Relaxed structures from a DFT study of interstitial H at the 90° Shockley partial in Ge (Fd-3m)

They can include metastable forms and reference structures, such as a clean host or a free molecule. Learned potentials proposed many of the starting structures, and made any amorphous part.

The defect in the dipole's cell (Ge576H, charge -1), relaxed in r2SCAN:
577
Lattice="19.6782 -19.7375 0.0104 21.9969 19.7375 -0.0297 0 0 16.0607" pbc="T T T"
Ge 20.509 -16.854 0.018
Ge 22.788 -16.014 0.016
Ge 15.734 -13.568 0.01
Ge 22.698 -13.556 0.011
Ge 18.052 -12.738 0.014
Ge 24.975 -12.689 0.008
Ge 11.003 -10.31 0.015
Ge 18.02 -10.272 0.01
Ge 24.95 -10.246 0.005
Ge 20.341 -9.451 0.009
Ge 20.371 -6.989 0.011
Ge 27.273 -6.987 -0.003
Ge 15.728 -6.163 0.004
Ge 22.693 -6.164 0.008
Ge 29.582 -6.191 0.016
Ge 8.611 -6.147 0.009
Ge 8.528 -3.669 -0.001
Ge 15.83 -3.693 0.005
Ge 22.794 -3.704 0.012
Ge 29.626 -3.748 0.039
Ge 3.832 -2.877 0.021
Ge 18.202 -2.882 0.005
Ge 25.119 -2.876 0.007
Ge 18.513 -0.429 0.012
Ge 25.375 -0.419 0.003
Ge 1.159 0.42 0.046
Ge 20.844 0.418 -0.002
Ge 28.164 2.821 -0.017
Ge 35.525 2.811 0.002
Ge 7.672 2.92 -0.004
Ge 21.144 2.871 0.006
Ge 14.354 3.019 0.018
Ge 30.613 3.539 0.001
Ge 23.491 3.703 0.007
Ge 37.825 3.704 -0.006
Ge 16.657 3.763 0.005
Ge 30.642 6.055 -0.002
Ge 16.72 6.199 0.004
Ge 23.606 6.165 0.002
Ge 32.989 6.919 -0.016
Ge 19.024 7.008 -0.001
Ge 25.948 6.974 0.004
Ge 25.98 9.443 -0.002
Ge 19.046 9.457 -0.001
Ge 14.461 10.259 0.012
Ge 21.35 10.283 -0.007
Ge 28.315 10.255 0.004
Ge 14.438 12.692 0.035
Ge 21.316 12.739 -0.011
Ge 28.289 12.735 -0.007
Ge 16.724 13.514 -0.02
Ge 23.621 13.565 -0.011
Ge 23.526 16.025 -0.013
Ge 18.901 16.835 -0.016
Ge 31.937 -2.995 0.109
Ge 3.514 -0.411 0.091
Ge 7.949 0.45 0.074
Ge 13.918 0.641 0.277
Ge 32.468 -0.643 0.593
Ge 11.6 0.651 1.308
Ge 34.77 -0.624 1.717
Ge 11.04 3.004 1.843
Ge 12.196 -6.087 1.944
Ge 12.232 -3.58 1.876
Ge 8.716 7.071 1.938
Ge 17.047 -16.855 2.021
Ge 19.34 -16.014 2.025
Ge 19.235 -13.557 2.019
Ge 26.125 -13.524 2
Ge 14.5 -12.803 2.016
Ge 21.537 -12.731 2.016
Ge 14.498 -10.305 2.01
Ge 21.502 -10.273 2.013
Ge 28.378 -10.245 1.983
Ge 16.836 -9.468 2.02
Ge 30.692 -9.493 2
Ge 9.836 -9.443 2.023
Ge 23.805 -9.437 2.014
Ge 30.688 -7.075 2.007
Ge 16.87 -6.988 2.024
Ge 23.832 -6.986 2.013
Ge 9.842 -6.932 2.011
Ge 19.215 -6.173 2.021
Ge 26.142 -6.167 2.005
Ge 5.035 -3.688 2.034
Ge 19.318 -3.706 2.027
Ge 26.227 -3.714 2.011
Ge 35.223 -3.011 1.998
Ge 21.663 -2.876 2.019
Ge 28.538 -2.91 2.042
Ge 7.357 -2.827 2.045
Ge 14.674 -2.818 1.99
Ge 21.91 -0.417 2.026
Ge 28.759 -0.446 1.985
Ge 17.484 0.42 2.042
Ge 24.255 0.42 2.003
Ge 39.396 0.421 1.998
Ge 4.265 2.887 2.018
Ge 17.715 2.876 2.016
Ge 24.635 2.867 2.012
Ge 34.167 3.519 1.994
Ge 20.034 3.707 2.016
Ge 27.031 3.663 2.013
Ge 6.509 3.77 1.983
Ge 13.269 3.9 1.998
Ge 34.153 6.042 1.989
Ge 27.117 6.138 2.009
Ge 20.142 6.165 2.009
Ge 13.298 6.306 2.008
Ge 29.489 6.909 2.024
Ge 15.609 7.034 2.01
Ge 22.462 6.997 2.008
Ge 29.506 9.417 2.008
Ge 15.612 9.461 2.015
Ge 22.497 9.458 2.004
Ge 17.904 10.283 2.006
Ge 24.82 10.282 2.003
Ge 17.867 12.727 2.002
Ge 24.795 12.748 2
Ge 20.155 13.556 1.999
Ge 27.116 13.58 2.001
Ge 20.056 16.006 1.99
Ge 22.335 16.847 1.993
Ge 22.039 19.311 2.009
Ge 32.978 -6.285 2.083
Ge 32.962 -3.864 2.124
Ge 15.171 -0.386 2.086
Ge 4.679 0.436 2.098
Ge 31.699 2.743 2.086
Ge 7.091 -0.355 2.202
Ge 31.08 0.332 2.341
Ge 11.74 -0.357 3.611
Ge 35.781 0.347 3.819
Ge 11.13 -2.766 3.912
Ge 38.191 -0.436 3.934
Ge 9.886 3.857 3.865
Ge 9.872 6.28 3.922
Ge 20.512 -16.852 4.034
Ge 22.79 -16.01 4.034
Ge 15.725 -13.588 4.02
Ge 22.69 -13.559 4.025
Ge 18.045 -12.753 4.023
Ge 24.976 -12.727 4.018
Ge 11.004 -10.31 4.025
Ge 18.019 -10.286 4.022
Ge 24.938 -10.283 4.017
Ge 20.341 -9.462 4.021
Ge 27.23 -9.464 3.999
Ge 13.332 -9.435 4.009
Ge 20.374 -7 4.021
Ge 27.232 -7.037 4.01
Ge 13.348 -6.929 3.987
Ge 29.542 -6.305 4.009
Ge 22.693 -6.166 4.02
Ge 8.683 -6.058 4.03
Ge 15.709 -6.134 4.03
Ge 29.566 -3.901 4.021
Ge 36.333 -3.766 4.035
Ge 15.782 -3.652 4.038
Ge 22.795 -3.709 4.019
Ge 8.671 -3.537 4.025
Ge 3.802 -2.887 4.032
Ge 18.174 -2.867 4.036
Ge 25.115 -2.882 4.016
Ge 3.479 -0.423 4.044
Ge 25.337 -0.424 4.01
Ge 1.151 0.423 4.026
Ge 27.66 0.373 3.984
Ge 28.155 2.809 4.044
Ge 35.486 2.816 3.975
Ge 14.29 2.91 3.983
Ge 21.151 2.874 4.024
Ge 7.622 3.017 4.017
Ge 16.604 3.706 4.018
Ge 23.499 3.708 4.017
Ge 37.807 3.681 3.988
Ge 16.699 6.158 4.014
Ge 23.614 6.173 4.014
Ge 32.995 6.916 4.008
Ge 19.006 6.986 4.015
Ge 25.958 6.99 4.01
Ge 12.16 7.072 4.014
Ge 19.035 9.439 4.011
Ge 12.155 9.49 4.018
Ge 25.998 9.466 4.007
Ge 14.47 10.24 4.031
Ge 21.339 10.272 4.013
Ge 28.339 10.294 4.006
Ge 21.306 12.73 4.008
Ge 28.338 12.79 4.002
Ge 16.72 13.528 4.018
Ge 23.609 13.555 4.006
Ge 23.505 16.012 4.001
Ge 18.904 16.848 3.994
Ge 31.801 -3.014 4.14
Ge 18.472 -0.411 4.101
Ge 14.032 0.446 4.067
Ge 20.831 0.421 4.061
Ge 30.603 3.566 4.123
Ge 30.639 6.072 4.067
Ge 14.454 12.66 4.055
Ge 8.058 0.629 4.303
Ge 31.23 -0.658 4.642
Ge 10.363 0.642 5.347
Ge 28.936 -0.644 5.783
Ge 34.931 -0.442 5.95
Ge 10.921 2.985 5.873
Ge 17.01 -16.869 6.034
Ge 19.314 -16.033 6.037
Ge 19.22 -13.572 6.036
Ge 26.122 -13.509 6.04
Ge 14.551 -12.748 6.028
Ge 21.525 -12.744 6.034
Ge 14.525 -10.269 6.015
Ge 21.49 -10.287 6.032
Ge 28.384 -10.257 6.001
Ge 16.858 -9.45 6.028
Ge 23.793 -9.458 6.024
Ge 30.685 -9.461 6.033
Ge 9.837 -9.448 6.035
Ge 16.889 -6.981 6.025
Ge 23.815 -7.009 6.028
Ge 30.681 -7.042 6.039
Ge 9.843 -6.942 6.034
Ge 19.23 -6.169 6.028
Ge 26.12 -6.202 6.019
Ge 12.19 -6.094 6.011
Ge 26.18 -3.764 6.025
Ge 5.018 -3.712 6.028
Ge 19.338 -3.707 6.029
Ge 12.219 -3.591 5.988
Ge 28.484 -3.023 6.006
Ge 21.683 -2.874 6.029
Ge 35.167 -2.915 6.017
Ge 7.319 -2.824 6.02
Ge 21.97 -0.42 6.044
Ge 24.301 0.424 6.033
Ge 39.326 0.403 5.967
Ge 4.27 2.9 6.03
Ge 17.698 2.872 6.034
Ge 24.627 2.876 6.028
Ge 13.23 3.746 6.001
Ge 20.029 3.701 6.029
Ge 27.001 3.686 6.027
Ge 34.313 3.656 6.022
Ge 6.519 3.793 6.044
Ge 34.229 6.133 6.011
Ge 13.265 6.191 6.008
Ge 20.138 6.162 6.024
Ge 27.106 6.157 6.023
Ge 8.731 7.049 5.957
Ge 15.577 6.978 6.021
Ge 22.462 6.988 6.022
Ge 29.461 6.967 6.038
Ge 15.601 9.412 6.028
Ge 22.496 9.45 6.019
Ge 29.494 9.452 6.021
Ge 17.894 10.254 6.019
Ge 24.819 10.27 6.017
Ge 17.867 12.699 6.015
Ge 24.789 12.735 6.011
Ge 20.148 13.56 6.012
Ge 27.108 13.559 6.01
Ge 20.057 16.018 6.01
Ge 22.34 16.853 6.009
Ge 22.027 19.319 5.993
Ge 32.983 -6.274 6.062
Ge 32.953 -3.853 6.101
Ge 14.629 -2.816 6.072
Ge 6.81 -0.385 6.128
Ge 4.511 0.433 6.069
Ge 17.305 0.429 6.11
Ge 31.987 2.793 6.104
Ge 14.883 -0.347 6.211
Ge 32.636 0.379 6.305
Ge 10.229 -0.39 7.624
Ge 10.85 -2.803 7.918
Ge 27.931 0.344 7.881
Ge 9.887 3.844 7.914
Ge 20.503 -16.857 8.046
Ge 22.783 -16.018 8.045
Ge 15.73 -13.576 8.044
Ge 22.694 -13.56 8.041
Ge 18.049 -12.742 8.046
Ge 24.972 -12.693 8.038
Ge 11.008 -10.302 8.045
Ge 18.02 -10.274 8.042
Ge 24.945 -10.252 8.035
Ge 13.344 -9.458 8.025
Ge 20.342 -9.451 8.04
Ge 27.245 -9.435 8.009
Ge 13.377 -6.969 8.002
Ge 20.374 -6.988 8.042
Ge 27.265 -6.996 8.025
Ge 15.731 -6.161 8.035
Ge 22.699 -6.162 8.038
Ge 29.571 -6.204 8.044
Ge 8.612 -6.147 8.04
Ge 29.611 -3.765 8.041
Ge 36.317 -3.773 8.011
Ge 8.528 -3.67 8.03
Ge 15.833 -3.691 8.037
Ge 22.803 -3.7 8.04
Ge 3.831 -2.878 8.05
Ge 18.206 -2.88 8.039
Ge 25.134 -2.872 8.031
Ge 18.52 -0.427 8.048
Ge 25.505 -0.426 7.973
Ge 38.299 -0.433 8.013
Ge 35.96 0.334 8.024
Ge 20.856 0.417 8.036
Ge 28.206 2.814 7.989
Ge 35.517 2.793 8.031
Ge 7.671 2.918 8.027
Ge 21.149 2.871 8.038
Ge 14.353 3.02 8.05
Ge 30.616 3.599 8.032
Ge 23.497 3.702 8.039
Ge 37.816 3.693 8.026
Ge 16.655 3.765 8.037
Ge 30.647 6.095 8.022
Ge 16.719 6.2 8.036
Ge 23.607 6.164 8.033
Ge 9.863 6.266 7.967
Ge 33.001 6.929 8.017
Ge 12.16 7.043 8.01
Ge 19.022 7.011 8.031
Ge 25.95 6.974 8.034
Ge 25.981 9.444 8.029
Ge 12.156 9.465 8.018
Ge 19.045 9.459 8.03
Ge 14.468 10.229 8.03
Ge 21.349 10.286 8.024
Ge 28.316 10.258 8.036
Ge 14.45 12.65 8.043
Ge 21.314 12.743 8.02
Ge 28.289 12.736 8.024
Ge 16.718 13.523 8.012
Ge 23.619 13.567 8.019
Ge 23.525 16.026 8.017
Ge 18.895 16.841 8.015
Ge 31.92 -3.016 8.141
Ge 3.504 -0.413 8.109
Ge 1.142 0.415 8.059
Ge 7.951 0.449 8.104
Ge 13.915 0.643 8.31
Ge 32.406 -0.641 8.529
Ge 11.599 0.651 9.341
Ge 12.232 -3.58 9.907
Ge 34.633 -0.633 9.907
Ge 11.039 3.004 9.875
Ge 19.236 -13.558 10.05
Ge 26.122 -13.526 10.031
Ge 21.537 -12.73 10.046
Ge 14.501 -10.305 10.041
Ge 21.505 -10.272 10.044
Ge 28.372 -10.248 10.015
Ge 30.68 -9.488 10.037
Ge 23.808 -9.435 10.045
Ge 30.676 -7.07 10.045
Ge 23.838 -6.983 10.045
Ge 9.843 -6.932 10.043
Ge 26.148 -6.162 10.036
Ge 12.196 -6.086 9.975
Ge 26.238 -3.709 10.039
Ge 35.195 -3.014 10.037
Ge 21.679 -2.873 10.049
Ge 14.675 -2.818 10.021
Ge 28.794 -0.46 10.016
Ge 21.971 -0.418 10.039
Ge 24.348 0.406 9.998
Ge 39.394 0.415 10.014
Ge 4.263 2.886 10.046
Ge 17.714 2.879 10.048
Ge 24.658 2.86 10.034
Ge 34.175 3.515 10.023
Ge 27.054 3.644 10.026
Ge 20.035 3.707 10.045
Ge 6.506 3.769 10.012
Ge 13.268 3.9 10.03
Ge 34.158 6.038 10.024
Ge 27.128 6.126 10.029
Ge 20.142 6.165 10.038
Ge 13.297 6.306 10.041
Ge 15.608 7.035 10.044
Ge 22.463 6.997 10.038
Ge 8.712 7.069 9.97
Ge 29.507 9.42 10.04
Ge 15.612 9.461 10.049
Ge 22.497 9.459 10.034
Ge 17.902 10.286 10.036
Ge 24.82 10.281 10.033
Ge 17.863 12.731 10.032
Ge 24.794 12.748 10.031
Ge 20.152 13.56 10.028
Ge 27.116 13.579 10.032
Ge 20.053 16.009 10.021
Ge 22.333 16.848 10.021
Ge 22.034 19.311 10.025
Ge 17.045 -16.861 10.052
Ge 19.337 -16.015 10.055
Ge 14.502 -12.803 10.05
Ge 16.839 -9.466 10.051
Ge 9.839 -9.444 10.055
Ge 16.875 -6.986 10.055
Ge 32.986 -6.353 10.075
Ge 19.22 -6.17 10.051
Ge 32.974 -3.96 10.115
Ge 5.034 -3.689 10.065
Ge 19.329 -3.702 10.057
Ge 28.552 -2.912 10.055
Ge 7.356 -2.827 10.075
Ge 15.171 -0.386 10.117
Ge 4.672 0.435 10.12
Ge 17.483 0.422 10.073
Ge 31.702 2.766 10.084
Ge 29.494 6.915 10.058
Ge 7.086 -0.355 10.229
Ge 31.074 0.367 10.255
Ge 11.738 -0.357 11.642
Ge 11.129 -2.767 11.942
Ge 35.867 0.338 11.876
Ge 9.884 3.858 11.895
Ge 24.982 -12.716 12.049
Ge 24.949 -10.268 12.048
Ge 13.333 -9.435 12.04
Ge 27.243 -9.438 12.03
Ge 27.261 -7.002 12.044
Ge 13.349 -6.929 12.017
Ge 29.568 -6.224 12.048
Ge 32.483 -0.638 11.967
Ge 25.383 -0.418 12.044
Ge 38.257 -0.423 11.995
Ge 1.153 0.424 12.045
Ge 27.715 0.39 12.026
Ge 35.487 2.8 12.013
Ge 14.29 2.909 12.013
Ge 21.158 2.872 12.048
Ge 7.62 3.018 12.047
Ge 16.602 3.71 12.05
Ge 23.507 3.7 12.037
Ge 37.802 3.678 12.019
Ge 16.697 6.163 12.049
Ge 23.618 6.168 12.039
Ge 9.872 6.281 11.953
Ge 33 6.913 12.042
Ge 19.006 6.986 12.044
Ge 25.965 6.979 12.033
Ge 12.159 7.077 12.045
Ge 19.035 9.439 12.039
Ge 12.155 9.496 12.05
Ge 26 9.459 12.034
Ge 21.338 10.273 12.042
Ge 28.341 10.29 12.04
Ge 21.304 12.73 12.037
Ge 28.337 12.788 12.034
Ge 16.722 13.537 12.048
Ge 23.608 13.555 12.035
Ge 23.503 16.013 12.03
Ge 18.91 16.856 12.026
Ge 20.514 -16.849 12.062
Ge 22.792 -16.005 12.063
Ge 15.73 -13.591 12.052
Ge 22.695 -13.553 12.055
Ge 18.048 -12.75 12.055
Ge 11.006 -10.313 12.058
Ge 18.023 -10.284 12.053
Ge 20.345 -9.458 12.052
Ge 20.38 -6.995 12.052
Ge 22.701 -6.161 12.051
Ge 8.682 -6.06 12.061
Ge 15.711 -6.134 12.059
Ge 29.615 -3.792 12.058
Ge 36.333 -3.756 12.064
Ge 15.785 -3.651 12.068
Ge 22.81 -3.702 12.052
Ge 8.669 -3.537 12.055
Ge 31.899 -3.003 12.087
Ge 3.8 -2.887 12.062
Ge 18.179 -2.866 12.064
Ge 25.136 -2.875 12.05
Ge 3.479 -0.421 12.069
Ge 18.488 -0.412 12.12
Ge 14.03 0.446 12.096
Ge 20.856 0.417 12.069
Ge 28.176 2.825 12.074
Ge 30.622 3.557 12.148
Ge 30.648 6.064 12.097
Ge 14.471 10.247 12.066
Ge 14.455 12.667 12.085
Ge 8.052 0.629 12.332
Ge 10.359 0.642 13.376
Ge 10.92 2.984 13.903
Ge 14.524 -10.273 14.045
Ge 28.389 -10.248 14.03
Ge 12.189 -6.096 14.041
Ge 12.218 -3.592 14.017
Ge 28.704 -0.577 14.026
Ge 34.941 -0.415 14.003
Ge 39.4 0.413 14.002
Ge 13.23 3.745 14.03
Ge 34.225 6.115 14.046
Ge 13.266 6.191 14.036
Ge 22.465 6.985 14.048
Ge 8.733 7.055 13.987
Ge 22.497 9.447 14.046
Ge 17.895 10.252 14.048
Ge 24.82 10.266 14.044
Ge 17.868 12.695 14.041
Ge 24.789 12.733 14.039
Ge 20.15 13.557 14.044
Ge 27.108 13.559 14.04
Ge 20.059 16.014 14.036
Ge 22.342 16.853 14.041
Ge 22.072 19.323 14.035
Ge 17.021 -16.865 14.064
Ge 19.322 -16.026 14.069
Ge 19.227 -13.566 14.066
Ge 26.125 -13.505 14.07
Ge 14.546 -12.753 14.056
Ge 21.531 -12.738 14.065
Ge 21.496 -10.28 14.062
Ge 9.836 -9.452 14.066
Ge 16.856 -9.451 14.057
Ge 23.799 -9.449 14.055
Ge 30.686 -9.444 14.061
Ge 16.888 -6.982 14.055
Ge 23.823 -7 14.06
Ge 30.689 -7.02 14.067
Ge 9.842 -6.945 14.064
Ge 19.23 -6.169 14.057
Ge 26.129 -6.187 14.053
Ge 32.989 -6.248 14.096
Ge 32.969 -3.826 14.11
Ge 5.017 -3.711 14.058
Ge 19.338 -3.708 14.057
Ge 26.203 -3.749 14.064
Ge 28.51 -2.99 14.069
Ge 21.684 -2.874 14.058
Ge 35.188 -2.893 14.051
Ge 7.318 -2.824 14.051
Ge 14.629 -2.817 14.101
Ge 21.966 -0.42 14.066
H 30.219 -0.252 14.066
Ge 4.505 0.434 14.1
Ge 17.311 0.427 14.13
Ge 24.293 0.426 14.052
Ge 31.981 2.727 14.122
Ge 4.271 2.902 14.06
Ge 17.7 2.871 14.06
Ge 24.624 2.877 14.057
Ge 34.295 3.633 14.05
Ge 20.031 3.698 14.053
Ge 26.998 3.686 14.055
Ge 6.52 3.797 14.075
Ge 20.14 6.161 14.051
Ge 27.106 6.155 14.053
Ge 29.466 6.949 14.071
Ge 15.574 6.988 14.057
Ge 15.596 9.427 14.068
Ge 29.496 9.44 14.055
Ge 6.806 -0.384 14.159
Ge 14.887 -0.348 14.236
Ge 32.555 0.277 14.293
Ge 10.227 -0.39 15.654
Ge 10.85 -2.804 15.948
Ge 9.888 3.845 15.943
Ge 27.251 -9.427 16.04
Ge 13.374 -6.973 16.032
Ge 36.325 -3.788 16.032
Ge 38.37 -0.434 16.034
Ge 27.717 0.383 16.023
Ge 36.071 0.382 15.987
Ge 9.865 6.268 15.996
Ge 12.163 7.044 16.037
Ge 12.159 9.467 16.041
Ge 13.34 -9.463 16.054
